Relaxed structures from a DFT study of one Nb atom on free-standing monolayer 1H-MoS2 with O in place of one S of the upper face

They can include metastable forms and reference structures, such as a clean host or a free molecule. Learned potentials proposed many of the starting structures, and made any amorphous part.

A slab (Mo27NbOS53, net moment 3 μB), relaxed in r2SCAN+rVV10:
82
Lattice="14.2758 8.2421 0 -14.2758 8.2421 0 0 0 17" pbc="T T F"
S 0.196 0.71 6.57
S -2.116 13.211 6.701
Nb -0.714 15.061 6.858
S 11.232 8.166 6.958
S -4.749 2.756 7.127
S -1.585 2.922 7.067
S 7.93 8.221 7.136
S -4.916 13.626 7.119
S 4.779 2.761 7.244
S 1.713 2.925 7.167
S -6.355 5.489 7.213
S -3.181 5.526 7.213
S 3.199 5.541 7.239
S 6.311 5.474 7.222
S 0.025 5.569 7.201
S -7.935 8.228 7.243
S -1.604 8.218 7.243
S 1.602 8.245 7.229
S 4.764 8.246 7.211
S -11.052 8.272 7.173
S -3.274 10.8 7.222
S -6.394 10.926 7.236
S 0.003 10.927 7.187
S 3.15 11.002 7.219
S 6.33 10.996 7.184
S 4.727 13.752 7.222
S -4.796 8.195 7.257
S 1.372 13.847 7.364
Mo -1.42 1.028 8.449
Mo -3.223 14.494 8.524
Mo 1.615 1.032 8.608
Mo 9.594 9.122 8.608
Mo -3.157 3.654 8.705
Mo 0.028 3.714 8.702
Mo 7.926 6.399 8.724
Mo 6.375 9.159 8.729
Mo -1.641 11.787 8.675
Mo 7.943 11.877 8.727
Mo 3.213 3.721 8.802
Mo -7.943 6.389 8.782
Mo -4.776 6.373 8.795
Mo -1.58 6.398 8.786
Mo 1.604 6.432 8.794
Mo 4.774 6.434 8.792
Mo -11.123 6.455 8.777
Mo -6.368 9.122 8.819
Mo -3.21 9.078 8.823
Mo -0.001 9.137 8.78
Mo -9.522 9.164 8.786
Mo 3.189 9.169 8.775
Mo -4.805 11.847 8.756
Mo -7.93 11.897 8.804
Mo 1.54 11.878 8.773
Mo 4.746 11.912 8.761
Mo 0.04 14.848 9.11
O 0.05 0.228 9.661
S 11.29 8.186 10.017
S -1.536 2.675 10.2
S 8.039 8.258 10.232
S 9.564 10.894 10.226
S -4.729 13.74 10.242
S -1.678 13.685 10.192
S 1.58 2.752 10.275
S -6.357 5.429 10.327
S -3.166 5.432 10.321
S 0.012 5.479 10.327
S 6.376 5.517 10.334
S -11.192 8.298 10.286
S 1.604 8.261 10.344
S 4.806 8.277 10.325
S -3.191 10.954 10.315
S -0.049 10.981 10.303
S 3.164 10.997 10.323
S 6.363 10.978 10.293
S 4.735 13.74 10.325
S 3.193 5.535 10.368
S -7.966 8.209 10.358
S -4.791 8.181 10.383
S -1.575 8.208 10.36
S -9.511 10.989 10.362
S -6.353 10.971 10.362
S 1.67 13.688 10.43

A slab (Mo27NbOS53, net moment 3 μB), relaxed in r2SCAN+rVV10:
82
Lattice="14.2758 8.2421 0 -14.2758 8.2421 0 0 0 17" pbc="T T F"
S -2.071 13.298 6.501
S 0.092 0.563 6.603
S -1.615 2.926 6.942
S 11.233 8.193 6.87
S -4.981 13.602 6.912
S -4.755 2.747 6.993
S 1.65 2.934 6.985
S -0.008 5.588 7.029
S 4.765 8.231 7.045
S 7.93 8.205 6.988
S -3.299 10.829 7.016
S 0.054 10.943 7.016
S 6.276 5.438 7.062
S -6.363 5.487 7.09
S -3.208 5.54 7.055
S 3.178 5.532 7.069
S -4.838 8.209 7.102
S -1.628 8.243 7.062
S 1.591 8.251 7.056
S -9.546 10.932 7.118
S -6.446 10.901 7.084
S 3.174 11 7.096
S 6.347 10.975 7.052
S 4.764 13.708 7.116
S -11.134 8.175 7.182
S -8.006 8.213 7.151
S 1.473 13.84 7.378
Nb -0.715 14.987 7.369
Mo -3.326 14.485 8.331
Mo -1.476 1.094 8.41
Mo -1.633 11.81 8.442
Mo 1.519 1.157 8.543
Mo 9.58 9.113 8.482
Mo -3.181 3.683 8.57
Mo 3.177 3.716 8.638
Mo -0.005 3.759 8.558
Mo -4.781 6.394 8.648
Mo -1.605 6.429 8.613
Mo 1.58 6.441 8.617
Mo 4.755 6.418 8.623
Mo 7.9 6.368 8.561
Mo -3.23 9.113 8.637
Mo 3.192 9.142 8.615
Mo 6.377 9.129 8.58
Mo -0.019 9.151 8.604
Mo -4.837 11.853 8.572
Mo 7.953 11.864 8.599
Mo -7.932 6.364 8.685
Mo -9.588 9.132 8.708
Mo -6.401 9.118 8.685
Mo 1.575 11.826 8.691
Mo -7.974 11.872 8.657
Mo 4.794 11.869 8.656
Mo 3.277 14.526 8.793
Mo 0.683 15.222 9.451
S -1.395 13.909 9.6
O 0.031 0.505 9.775
S 11.24 8.147 9.899
S -1.581 2.774 10.105
S 8.022 8.218 10.084
S 9.563 10.892 10.098
S -3.181 11.016 10.108
S -0.088 10.986 10.14
S -4.746 13.714 10.088
S 4.713 2.746 10.232
S 1.553 2.869 10.171
S -6.317 5.422 10.202
S -3.174 5.474 10.171
S -0.016 5.532 10.164
S 3.168 5.542 10.191
S 6.346 5.497 10.174
S -11.332 8.22 10.226
S -4.789 8.213 10.226
S -1.603 8.241 10.179
S 4.8 8.242 10.166
S 1.579 8.258 10.17
S 3.208 10.909 10.2
S 6.403 10.922 10.169
S -6.369 10.976 10.205
S -7.985 8.206 10.252
S 4.875 13.637 10.295
S 1.832 13.476 10.499
